Relaxed structures: amorphous SiO2/HfO2 with an oxide layer of 50% Gd and 50% Sn

Each slab has the added oxide between SiO2 below and HfO2 above. Learned potentials melted, quenched and relaxed it. DFT then relaxed only its middle, for up to 12 steps.

A slab (Gd4Hf24O110Si24Sn4), relaxed in r2SCAN:
166
Lattice="10.5 0 0 0 10.5 0 0 0 29" pbc="T T F"
O 8.751 1.072 5.032
O 0.899 1.515 5.148
O 9.747 3.645 5.239
O 7.981 8.925 5.309
O 6.188 0.344 5.509
O 9.071 6.394 5.516
O 3.649 1.097 5.563
Si 9.928 2.061 5.619
Si 7.746 10.481 5.749
O 7.373 4.471 5.888
Si 8.949 4.845 6.021
Si 2.13 1.106 6.147
Si 8.864 7.868 6.191
O 10.311 8.581 6.27
Si 5.07 1.144 6.362
O 5.533 2.681 6.528
O 1.906 10.106 6.723
Si 6.373 3.944 7.038
O 9.815 1.931 7.248
O 2.064 2.247 7.28
O 8.029 0.079 7.355
O 5.334 5.141 7.379
Si 0.784 9.171 7.407
O 9.45 4.824 7.578
O 8.181 7.773 7.676
O 4.922 0.519 7.862
O 1.421 7.861 8.092
Si 9.256 0.728 8.187
O 7.304 3.575 8.332
O 10.433 10.126 8.419
O 3.167 4.187 8.529
Si 4.35 5.271 8.648
Si 2.384 2.801 8.743
O 3.718 6.763 8.727
Si 8.443 4.644 8.852
O 7.547 5.94 9.237
Si 7.814 7.53 9.202
Si 2.169 7.115 9.33
O 3.134 1.645 9.593
O 9.047 1.345 9.691
O 1.143 3.156 9.675
O 6.508 8.36 9.733
Sn 4.894 0.73 9.817
O 1.134 5.94 9.858
O 9.386 4.403 10.122
O 5.019 4.771 10.066
O 9.002 7.903 10.274
O 2.432 7.971 10.694
Si 0.094 5.196 10.893
Si 9.647 1.311 11.223
Si 1.604 2.933 11.25
Si 6.299 8.372 11.367
O 0.754 1.562 11.531
O 3.177 3.309 11.531
Si 4.321 4.489 11.528
O 4.763 8.276 11.73
Si 8.844 7.382 11.842
O 0.812 4.176 11.923
O 3.606 5.894 11.893
O 7.204 7.113 11.924
O 9.267 10.404 11.857
O 9.865 6.176 11.96
Si 3.344 7.498 11.978
O 6.899 9.723 12.044
O 8.877 2.443 12.173
O 5.518 4.046 12.522
O 9.089 8.376 13.103
Si 8.223 9.805 13.063
O 2.861 7.848 13.44
Si 8.883 2.253 13.777
O 8.594 0.648 14.079
O 2.43 2.061 14.077
Sn 6.314 4.471 14.252
O 10.278 2.57 14.514
O 7.543 2.897 14.478
O 7.601 5.921 14.506
O 7.226 9.337 14.491
O 1.58 4.607 14.657
Si 1.325 3.048 14.762
O 4.694 10.47 15.238
O 4.845 5.144 15.276
Gd 3.475 8.599 15.378
Sn 7.304 7.601 15.463
Gd 6.719 0.853 15.678
Sn 3.31 1.276 15.785
O 1.959 10.246 15.903
O 5.031 2.401 16.183
Gd 2.994 5.099 16.248
O 5.476 7.733 16.245
Gd 10.296 10.187 16.223
O 8.978 8.134 16.349
O 1.832 2.702 16.359
O 2.11 7.176 16.407
O 8.713 1.217 16.684
O 6.573 0.892 17.956
O 3.479 1.157 18.013
O 0.19 8.935 18.047
O 3.654 8.865 18.022
O 0.284 1.038 18.129
O 7.142 3.45 18.068
O 0.08 3.597 18.13
O 3.518 3.712 18.093
O 7.205 6.354 18.067
O 7.114 8.84 18.142
O 3.696 6.331 18.16
O 0.124 6.422 18.221
Hf 8.933 2.429 18.325
Hf 5.308 2.504 18.338
Hf 1.888 7.667 18.376
Hf 5.399 7.707 18.387
Hf 8.91 7.695 18.402
Hf 1.804 2.496 18.502
Hf 7.146 5.019 19.589
Hf 3.624 10.293 19.58
Hf 7.067 10.278 19.592
Hf 0.074 5.047 19.663
Hf 3.631 5.055 19.698
Hf 0.181 10.261 19.675
O 5.369 3.956 19.802
O 8.905 9.194 19.811
O 8.782 1.207 19.946
O 1.839 3.948 19.922
O 8.849 3.938 19.868
O 1.909 9.186 19.851
O 5.339 9.193 19.865
O 1.893 1.213 20.119
O 5.275 1.258 20.056
O 8.857 6.447 20.108
O 1.927 6.469 20.085
O 5.41 6.471 20.077
O 0.121 0.068 21.745
O 3.623 0.063 21.743
O 7.127 0.062 21.743
O 3.621 5.311 21.747
O 7.122 5.313 21.745
O 0.129 5.319 21.75
O 0.124 2.596 21.936
O 3.624 2.589 21.94
O 7.126 2.589 21.939
O 0.126 7.845 21.939
O 3.624 7.838 21.942
O 7.126 7.839 21.94
Hf 1.872 1.478 22.225
Hf 5.373 1.476 22.227
Hf 8.876 1.477 22.229
Hf 1.874 6.726 22.234
Hf 5.374 6.725 22.23
Hf 8.876 6.728 22.229
Hf 0.125 4.062 23.331
Hf 3.623 4.061 23.331
Hf 7.125 4.06 23.328
Hf 0.125 9.314 23.329
Hf 3.625 9.312 23.327
Hf 7.126 9.312 23.328
O 1.873 0.107 23.698
O 5.374 0.104 23.699
O 8.873 0.105 23.703
O 1.874 5.355 23.71
O 5.373 5.354 23.703
O 8.872 5.354 23.701
O 1.872 2.913 23.754
O 5.375 2.912 23.753
O 8.876 2.913 23.756
O 1.874 8.166 23.757
O 5.375 8.164 23.754
O 8.876 8.163 23.756

A slab (Gd4Hf24O110Si24Sn4), relaxed in r2SCAN:
166
Lattice="10.5 0 0 0 10.5 0 0 0 30" pbc="T T F"
O 8.5 3.417 5.302
O 6.526 1.433 5.82
Si 7.221 2.867 6.222
O 3.839 0.305 6.39
O 5.876 3.805 6.434
Si 9.366 3.855 6.691
Si 5.399 0.698 6.787
O 9.153 5.465 6.844
O 0.466 3.497 6.911
O 6.089 9.77 7.054
O 1.533 9.385 7.241
Si 2.679 0.043 7.538
O 3.312 3.668 7.535
O 8.234 2.994 7.574
O 7.688 7.738 7.632
Si 4.943 3.433 7.745
O 1.906 1.447 7.77
Si 1.785 3.06 7.836
O 5.182 1.82 7.977
Si 8.811 6.591 7.965
O 10.291 7.312 8.157
Si 6.584 8.789 8.222
Si 1.046 8.331 8.42
O 5.242 8.067 8.844
O 5.672 4.279 8.925
O 2.461 7.602 8.863
O 3.459 9.999 8.884
O 8.081 5.749 9.162
O 1.367 3.552 9.333
O 7.314 9.8 9.271
Si 3.756 8.474 9.416
O 0.505 9.265 9.634
Si 6.718 5.106 9.855
O 5.882 6.327 10.476
Si 2.002 3.626 10.827
O 3.396 2.774 10.867
Si 7.496 9.664 10.901
O 3.951 8.247 10.984
O 7.034 4.147 11.106
O 8.999 9.185 11.234
Si 0.091 9.41 11.204
O 7.324 0.658 11.447
Si 5.306 7.442 11.467
O 0.755 0.307 11.62
O 2.381 5.084 11.634
O 6.468 8.583 11.607
O 0.862 2.951 11.751
O 9.257 4.695 12.327
Si 3.907 2.436 12.408
O 0.561 8.284 12.4
O 5.192 1.517 12.546
Si 7.774 4.192 12.549
Si 1.04 1.576 12.629
O 4.67 6.549 12.671
Si 6.775 1.301 12.822
Si 3.569 5.364 12.862
O 4.278 3.919 13.004
O 2.624 1.695 13.064
O 7.521 2.699 13.169
Gd 0.313 5.586 13.374
O 7.109 5.235 13.665
O 0.051 1.426 13.83
O 7.058 0.168 13.956
Si 0.739 8.723 13.987
O 2.691 5.856 14.126
O 2.078 9.587 14.101
O 0.491 3.914 14.647
O 9.974 9.396 14.709
O 9.288 6.399 14.835
Si 7.729 6.033 14.934
O 1.021 7.461 15.062
O 7.042 7.428 15.39
O 3.539 0.541 15.464
O 5.649 2.064 15.509
O 3.105 3.693 15.456
Si 2.693 9.726 15.609
Gd 10.192 1.002 15.832
Si 1.518 3.716 15.81
Sn 6.873 0.409 15.876
O 3.573 8.366 15.913
Sn 2.68 6.548 16.116
O 8.185 1.967 16.286
O 7.625 5.055 16.276
Sn 3.732 2.154 16.495
Gd 9.747 7.99 16.468
O 1.373 2.33 16.645
Sn 6.775 3.33 16.556
O 1.434 9.916 16.694
O 1.382 5.075 16.764
O 8.395 9.893 16.845
Gd 5.674 7.874 16.921
O 5.406 10.112 16.934
O 4.449 6.009 16.968
O 4.979 3.343 17.556
O 2.156 7.007 18.133
O 3.347 1.338 18.371
O 10.164 1.074 18.528
O 9.916 6.513 18.451
O 7.049 3.791 18.586
O 6.705 6.334 18.596
O 10.184 9.086 18.604
O 6.749 1.084 18.665
O 10.091 3.97 18.728
Hf 5.006 5.031 18.701
O 6.663 8.988 18.769
O 3.256 9.34 18.771
Hf 1.432 10.405 18.788
O 3.063 4.316 18.894
Hf 1.244 5.246 18.888
Hf 8.463 10.421 18.943
Hf 5 10.462 19
Hf 8.441 5.224 19.073
O 4.665 6.705 19.96
Hf 10.237 2.509 20.127
Hf 3.193 2.666 20.122
Hf 2.987 7.827 20.07
O 1.542 1.422 20.175
Hf 6.736 2.487 20.192
Hf 6.552 7.686 20.228
Hf 10.108 7.798 20.173
O 8.495 1.415 20.403
O 4.909 1.45 20.39
O 1.308 6.61 20.418
O 5.065 3.949 20.523
O 8.384 6.644 20.501
O 1.352 9.199 20.536
O 1.351 3.892 20.619
O 8.464 9.181 20.595
O 8.395 3.94 20.667
O 4.973 9.163 20.651
O 3.169 2.767 22.262
O 6.666 2.77 22.265
O 10.172 2.774 22.261
O 3.171 8.018 22.253
O 6.67 8.022 22.258
O 10.17 8.024 22.262
O 10.172 0.05 22.448
O 3.17 5.292 22.45
O 3.172 0.045 22.456
O 6.672 0.05 22.451
O 6.672 5.297 22.452
O 10.169 5.301 22.459
Hf 1.417 4.182 22.744
Hf 4.92 4.178 22.743
Hf 8.421 4.184 22.746
Hf 1.421 9.432 22.74
Hf 4.922 9.432 22.74
Hf 8.422 9.433 22.74
Hf 3.171 1.516 23.846
Hf 6.672 1.515 23.846
Hf 10.172 1.517 23.842
Hf 3.172 6.766 23.837
Hf 6.672 6.768 23.841
Hf 10.171 6.771 23.847
O 1.417 2.809 24.218
O 4.917 2.811 24.222
O 8.423 2.809 24.216
O 1.423 8.061 24.213
O 4.92 8.06 24.212
O 8.42 8.063 24.214
O 1.42 0.367 24.269
O 4.924 0.369 24.267
O 8.422 0.367 24.268
O 1.423 5.62 24.27
O 4.921 5.619 24.264
O 8.419 5.621 24.275

A slab (Gd4Hf24O110Si24Sn4), relaxed in r2SCAN:
166
Lattice="10.5 0 0 0 10.5 0 0 0 29" pbc="T T F"
O 8.848 3.365 5.247
O 1.021 2.878 5.267
O 9.662 0.844 5.397
O 3.728 3.622 5.432
O 8.934 8.699 5.394
O 1.872 5.429 5.454
O 8.555 5.945 5.476
O 5.6 1.878 5.735
O 6.349 4.383 5.729
Si 10.038 2.383 5.787
Si 2.183 3.877 5.862
Si 7.954 4.515 5.993
O 3.03 7.819 6.081
Si 8.817 10.15 6.129
Si 5.149 3.364 6.181
Si 9.135 7.288 6.196
O 4.617 9.996 6.249
O 7.244 10.468 6.246
Si 1.817 6.752 6.409
O 0.26 7.228 6.373
Si 5.798 0.552 6.625
Si 4.233 8.568 6.916
O 5.679 7.827 7.111
O 10.024 2.492 7.415
O 2.139 3.711 7.483
O 8.171 4.303 7.608
O 8.223 7.359 7.555
O 9.385 9.998 7.63
O 4.959 3.397 7.808
O 2.187 6.271 7.92
O 5.723 0.973 8.208
Si 6.803 7.678 8.28
Si 9.48 3.697 8.356
O 3.749 8.803 8.43
O 1.15 9.013 8.428
O 0.044 4.913 8.459
Si 1.66 4.864 8.515
Si 10.202 9.527 8.911
Si 5.191 2.306 8.976
O 6.358 6.412 9.204
O 7.018 8.882 9.376
Si 2.504 9.113 9.356
O 2.473 0.169 9.615
O 3.7 2.361 9.558
O 9.099 2.962 9.738
O 10.1 0.346 9.871
O 9.521 8.414 9.894
O 1.064 2.407 10.015
O 2.129 4.875 10.084
Si 2.457 1.616 10.196
O 6.191 2.56 10.227
Si 10.073 1.857 10.452
Si 8.071 8.598 10.599
O 2.674 8.326 10.743
Si 6.309 6.363 10.825
O 4.983 7.105 11.347
O 7.691 7.159 11.323
O 6.504 4.886 11.355
Si 1.702 5.202 11.621
Si 6.145 3.346 11.656
O 0.128 5.571 11.746
O 2.701 1.495 11.768
O 7.975 9.66 11.807
O 9.751 1.863 12.002
Si 3.554 7.632 11.951
O 4.607 3.371 12.172
O 2.626 6.336 12.306
Si 3.209 2.729 12.647
O 2.094 3.957 12.652
O 7.079 2.831 12.872
Sn 9.531 6.362 13.194
O 3.764 8.481 13.28
Si 8.273 9.378 13.397
O 9.634 8.379 13.466
Sn 8.883 2.287 13.728
O 8.13 5.245 13.829
O 8.435 0.335 14.127
O 3.304 2.089 14.065
O 7.183 8.632 14.302
O 0.241 2.6 14.496
O 5.329 5.998 14.722
O 0.355 6.195 14.66
Hf 6.578 4.578 14.986
Gd 5.05 8.113 15.036
Gd 1.964 4.808 15.17
O 8.13 3.03 15.452
O 5.386 3.094 15.502
Hf 4.391 1.457 15.571
Gd 0.803 8.257 15.573
O 5.576 10.385 15.646
O 2.635 0.022 15.871
Sn 0.916 1.326 15.872
O 2.637 6.842 15.926
O 10.294 10.195 15.934
O 2.419 2.691 16.257
Gd 7.764 10.065 16.352
O 6.992 4.994 16.97
O 9.743 7.822 17.227
O 6.962 8.11 17.212
O 10.086 2.112 17.289
Hf 8.271 3.159 17.466
O 1.687 4.859 17.507
O 4.313 8.305 17.483
O 7.325 1.363 17.562
O 9.427 4.945 17.596
O 4.365 1.429 17.661
O 4.123 4.857 17.729
Sn 8.183 6.562 17.724
Hf 3.182 10.057 17.81
Hf 2.935 6.605 17.925
O 1.729 8.648 17.86
Hf 2.917 3.148 18.149
O 1.862 0.988 18.32
O 6.787 3.272 19.003
Hf 5.704 8.341 19.039
Hf 5.89 1.364 19.061
Hf 0.147 1.511 19.14
Hf 0.296 4.886 19.072
Hf 5.592 4.863 19.103
Hf 0.14 8.26 19.051
O 6.765 6.523 19.214
O 6.693 10.032 19.173
O 1.425 6.611 19.288
O 1.435 3.213 19.446
O 9.862 10.125 19.443
O 9.399 3.133 19.527
O 9.415 6.662 19.545
O 4.329 3.111 19.625
O 4.249 6.68 19.559
O 4.177 10.042 19.558
O 0.167 1.382 21.188
O 5.42 1.385 21.208
O 0.168 4.877 21.192
O 5.418 4.883 21.207
O 0.168 8.383 21.19
O 5.421 8.379 21.206
O 2.892 1.381 21.395
O 8.139 1.378 21.392
O 2.894 4.877 21.397
O 8.139 4.88 21.385
O 2.895 8.382 21.396
O 8.14 8.378 21.382
Hf 4.01 3.129 21.693
Hf 9.257 3.13 21.67
Hf 4.011 6.63 21.69
Hf 9.258 6.629 21.67
Hf 4.009 10.132 21.689
Hf 9.256 10.128 21.669
Hf 1.416 1.379 22.778
Hf 6.675 1.377 22.789
Hf 1.42 4.876 22.78
Hf 6.675 4.878 22.786
Hf 1.419 8.38 22.777
Hf 6.677 8.376 22.785
O 0.125 3.128 23.145
O 0.126 6.63 23.144
O 0.124 10.134 23.143
O 2.567 3.126 23.214
O 5.381 3.133 23.166
O 7.823 3.13 23.203
O 2.566 6.629 23.207
O 5.38 6.63 23.166
O 7.824 6.629 23.201
O 2.565 10.129 23.21
O 5.38 10.132 23.161
O 7.823 10.123 23.203

A slab (Gd4Hf24O110Si24Sn4), relaxed in r2SCAN:
166
Lattice="10.5 0 0 0 10.5 0 0 0 30" pbc="T T F"
O 0.058 4.29 5.483
O 0.013 8.662 5.475
O 9.067 2.102 5.591
O 8.322 10.027 5.554
O 1.52 6.485 5.726
O 8.272 7.332 5.749
O 2.605 4.09 5.848
O 2.578 8.879 5.815
O 6.614 1.457 5.873
O 8.034 4.657 5.945
Si 9.034 8.709 6.125
Si 8.101 0.973 6.228
Si 9.26 3.594 6.152
Si 1.323 4.971 6.223
Si 1.286 8.006 6.203
O 4.821 10.1 6.238
O 4.25 2.17 6.332
O 4.728 7.453 6.369
Si 5.319 1.043 6.728
O 4.949 4.838 6.671
Si 3.943 8.838 6.665
Si 3.852 3.66 6.76
Si 8.076 6.075 6.752
Si 5.199 6.271 7.375
O 6.773 6.34 7.636
O 9.126 8.83 7.749
O 9.481 3.463 7.769
O 9.29 6.03 7.834
O 1.049 8.034 7.816
O 8.233 0.871 7.85
O 1.112 4.947 7.851
O 3.565 8.89 8.244
O 5.707 0.946 8.318
O 3.523 3.583 8.32
Si 10.117 4.784 8.473
O 4.507 6.543 8.822
Si 10.39 8.672 8.752
Si 7.152 0.854 9.069
O 1.491 1.993 9.097
O 0.26 10.143 9.278
Si 3.744 7.811 9.476
Si 2.649 3.105 9.576
O 7.379 2.149 10.035
O 10.005 4.928 10.035
O 10.044 7.69 9.956
Si 0.672 0.969 10.07
O 7.458 10.074 10.076
O 2.495 7.111 10.257
O 2.147 4.43 10.399
O 3.557 2.277 10.631
O 9.902 1.762 10.681
O 4.5 8.599 10.661
Si 9.765 6.358 10.846
Si 2.091 5.831 11.195
O 1.683 0.479 11.256
Si 8.437 2.143 11.275
O 8.331 6.292 11.461
Si 7.689 9.863 11.695
Si 2.972 1.343 11.83
O 0.636 6.305 11.792
O 4.125 0.266 12.141
Si 4.732 9.286 12.1
O 8.043 0.859 12.273
O 8.339 3.309 12.34
O 8.84 8.909 12.309
O 6.312 9.361 12.344
O 2.997 5.803 12.561
O 2.505 2.188 13.065
Gd 7.762 5.341 13.314
O 4.135 8.508 13.396
Gd 1.885 8.306 13.737
O 9.356 6.798 13.948
Si 8.938 8.349 13.879
O 1.229 4.364 14.013
O 6.103 6.492 13.971
Si 2.61 5.256 14.074
Gd 8.582 2.131 14.438
O 10.3 9.073 14.465
O 7.654 8.849 14.713
O 0.225 1.333 14.777
O 3.732 4.339 14.775
Sn 1.711 2.617 14.852
O 8.864 4.157 14.925
O 2.038 6.543 14.906
Sn 5.739 8.146 14.89
O 6.54 2.06 15.351
O 2.195 9.518 15.437
O 3.385 1.829 15.582
Gd 10.322 5.551 15.705
O 5.315 10.015 15.665
Sn 4.948 3.139 15.921
Hf 0.085 10.251 16.087
O 8.73 0.588 16.267
Hf 3.567 0.014 16.55
O 4.878 7.423 16.545
O 0.976 3.494 16.592
O 8.724 6.735 16.62
Hf 6.828 0.529 16.928
O 5.847 4.57 16.857
O 1.575 0.597 17.207
O 4.915 1.718 17.448
O 10.242 8.89 17.741
O 7.069 9.264 17.706
Hf 5.167 6.085 17.875
O 0.728 5.786 18.041
Hf 8.357 7.876 18.037
O 3.516 4.928 18.298
O 4.245 10.027 18.358
Hf 0.641 3.748 18.518
O 7.148 1.494 18.714
O 10.329 1.851 18.928
O 6.993 6.398 18.869
Sn 1.196 0.305 19.106
O 9.25 4.053 19.112
Hf 0.767 7.447 19.09
O 2.164 8.887 19.07
Hf 4.67 1.597 19.457
O 4.309 6.973 19.706
O 9.4 7.141 19.727
O 2.757 1.354 19.759
Hf 8.475 2.174 19.954
Hf 8.241 5.469 20.137
Hf 3.971 8.946 20.084
Hf 3.267 5.096 20.197
O 4.63 3.451 20.373
O 1.585 3.899 20.357
O 5.264 0.039 20.528
O 0.233 10.02 20.57
O 7.277 3.725 20.749
O 1.639 6.583 20.725
O 7.65 1.191 21.521
O 10.081 1.881 21.656
O 2.749 9.418 21.703
O 9.879 4.995 21.818
O 7.648 6.027 21.927
O 4.231 5.241 22.044
O 7.82 8.857 21.983
O 5.136 8.615 22.125
Hf 1.024 0.064 22.325
Hf 0.739 3.41 22.289
Hf 5.723 3.722 22.31
Hf 6.165 10.461 22.392
O 5.028 1.8 22.465
Hf 0.631 6.671 22.547
O 0.173 8.64 22.661
O 2.052 1.96 22.816
Hf 6.303 7.144 23.072
Hf 8.722 1.645 23.235
O 1.667 4.866 23.295
O 7.356 3.141 23.357
Hf 8.511 4.953 23.452
Hf 3.51 8.78 23.528
Hf 8.895 8.924 23.694
O 10.043 0.196 23.845
O 6.233 5.216 23.759
O 2.214 7.194 23.754
O 7.545 0.102 23.901
Hf 3.638 1.551 23.898
O 9.819 3.334 23.878
Hf 3.521 5.454 23.858
O 9.594 6.613 23.938
O 4.829 10.361 24.018
O 2.316 10.343 24.058
O 4.599 7.167 24.291
O 3.968 3.501 24.373
O 7.362 7.902 24.465

A slab (Gd4Hf24O110Si24Sn4), relaxed in r2SCAN:
166
Lattice="10.5 0 0 0 10.5 0 0 0 29" pbc="T T F"
O 4.976 3.59 5.261
O 7.311 4.863 5.312
O 5.118 6.359 5.321
O 6.064 8.851 5.373
O 5.819 0.955 5.462
O 8.28 0.032 5.593
O 0.345 1.408 5.639
O 8.697 2.614 5.567
O 3.318 1.573 5.739
Si 5.746 4.946 5.777
Si 4.845 2.131 6.013
O 3.46 8.271 5.976
Si 6.719 10.214 5.998
Si 9.296 1.217 6.143
Si 8.514 4.124 6.124
O 9.864 5.05 6.07
Si 5.002 7.804 6.051
Si 1.825 1.175 6.317
O 1.703 10.051 6.322
O 1.164 7.209 6.528
Si 2.095 8.552 6.803
Si 0.31 5.913 7.102
O 5.679 4.941 7.41
O 5.481 2.404 7.523
O 1.847 2.175 7.605
O 7.958 3.794 7.621
O 6.62 9.999 7.635
O 5.318 7.782 7.651
O 9.252 0.925 7.772
O 1.253 4.799 7.834
Si 6.4 3.652 8.094
O 9.771 6.56 8.127
O 2.117 8.838 8.401
Si 1.799 3.466 8.583
Si 5.643 9.071 8.584
Si 8.272 10.436 8.674
O 8.858 8.914 8.801
O 4.357 10.012 8.902
O 3.286 3.547 9.237
Si 9.548 7.56 9.401
O 6.59 3.251 9.645
O 7.443 0.771 9.73
O 6.563 8.699 9.819
O 0.768 3.192 9.879
Si 1.894 8.795 9.979
O 0.391 8.115 10.17
O 8.338 6.881 10.256
O 4.819 1.444 10.437
Si 4.035 0.005 10.46
O 5.502 6.512 10.54
O 3.078 7.857 10.486
O 2.381 10.283 10.499
Si 6.401 1.883 10.554
Si 3.527 3.9 10.848
O 2.999 5.444 10.81
Si 6.875 7.434 10.795
Si 3.938 6.689 11.111
Si 0.896 2.865 11.518
O 4.962 3.92 11.505
O 4.757 9.6 11.519
O 2.49 3.101 11.784
O 0.632 1.35 11.98
O 7.012 1.846 12.015
O 6.975 7.504 12.376
O 10.465 3.816 12.521
O 4.198 6.837 12.711
Gd 6.246 5.114 12.774
O 7.963 3.844 13.508
O 1.748 7.458 13.453
Gd 5.494 9.282 13.491
Si 9.547 3.502 13.872
O 0.197 9.633 13.896
O 5.195 0.943 13.98
Sn 0.831 0.986 13.952
Sn 6.843 2.089 14.03
Si 3.195 7.035 14.051
O 9.48 1.876 14.172
O 5.316 3.549 14.343
O 9.784 7.254 14.525
Si 0.607 8.174 14.458
O 6.2 6.245 14.64
O 7.315 9.246 14.561
O 2.637 0.291 14.721
O 1.82 2.645 14.707
O 3.979 8.265 14.801
O 3.288 5.69 14.903
Hf 7.853 7.481 14.968
Hf 3.769 2.097 15.096
O 9.834 4.142 15.335
O 7.282 1.723 15.929
Hf 5.086 4.997 15.882
O 1.447 8.2 15.852
Hf 3.272 9.593 16.227
O 3.682 3.615 16.44
Gd 1.466 4.56 16.444
O 4.358 0.899 16.618
O 6.923 4.332 16.561
O 7.508 7.508 16.817
Hf 8.698 2.915 16.988
O 0.21 2.863 17.491
O 4.917 9.177 17.507
O 2.448 6.267 17.571
O 10.367 6.08 17.693
O 10.006 9.272 17.706
O 5.086 5.957 17.761
O 2.141 9.56 17.762
Hf 6.224 0.719 17.854
Hf 0.946 7.818 18.001
O 8.23 1.218 18.143
O 5.758 2.653 18.267
Hf 6.284 7.838 18.313
O 8.441 3.99 18.648
Sn 6.535 4.582 18.555
O 7.174 9.55 18.841
O 2.616 4.034 19.174
O 7.407 6.316 19.209
Hf 9.14 10.008 19.193
O 2.534 1.399 19.266
Hf 3.451 6.071 19.295
Sn 0.917 2.602 19.361
Hf 9.381 5.862 19.395
Hf 4.093 2.605 19.475
Gd 3.471 9.6 19.455
O 2.259 7.656 19.619
O 5.12 0.752 19.732
O 10.092 7.776 19.801
O 10.42 0.909 19.928
O 4.918 7.683 19.86
O 0.071 4.322 20.013
O 5.07 4.452 19.957
O 3.833 2.567 21.581
O 9.084 2.562 21.58
O 3.835 6.059 21.575
O 9.083 6.064 21.575
O 3.833 9.576 21.573
O 9.081 9.575 21.572
O 1.108 2.565 21.779
O 6.359 2.561 21.769
O 1.105 6.062 21.773
O 6.357 6.058 21.776
O 1.106 9.566 21.769
O 6.355 9.561 21.773
Hf 5.24 0.812 22.061
Hf 10.49 0.815 22.064
Hf 5.24 4.308 22.066
Hf 10.492 4.311 22.067
Hf 5.246 7.81 22.063
Hf 10.493 7.815 22.059
Hf 2.576 2.563 23.166
Hf 7.823 2.559 23.162
Hf 2.578 6.062 23.158
Hf 7.828 6.058 23.161
Hf 2.577 9.566 23.157
Hf 7.828 9.563 23.158
O 3.866 0.815 23.535
O 9.115 0.811 23.536
O 3.868 4.313 23.539
O 9.116 4.314 23.535
O 3.87 7.815 23.528
O 9.12 7.816 23.529
O 1.424 0.812 23.59
O 6.673 0.812 23.587
O 1.427 4.316 23.593
O 6.676 4.307 23.591
O 1.431 7.814 23.581
O 6.681 7.81 23.587
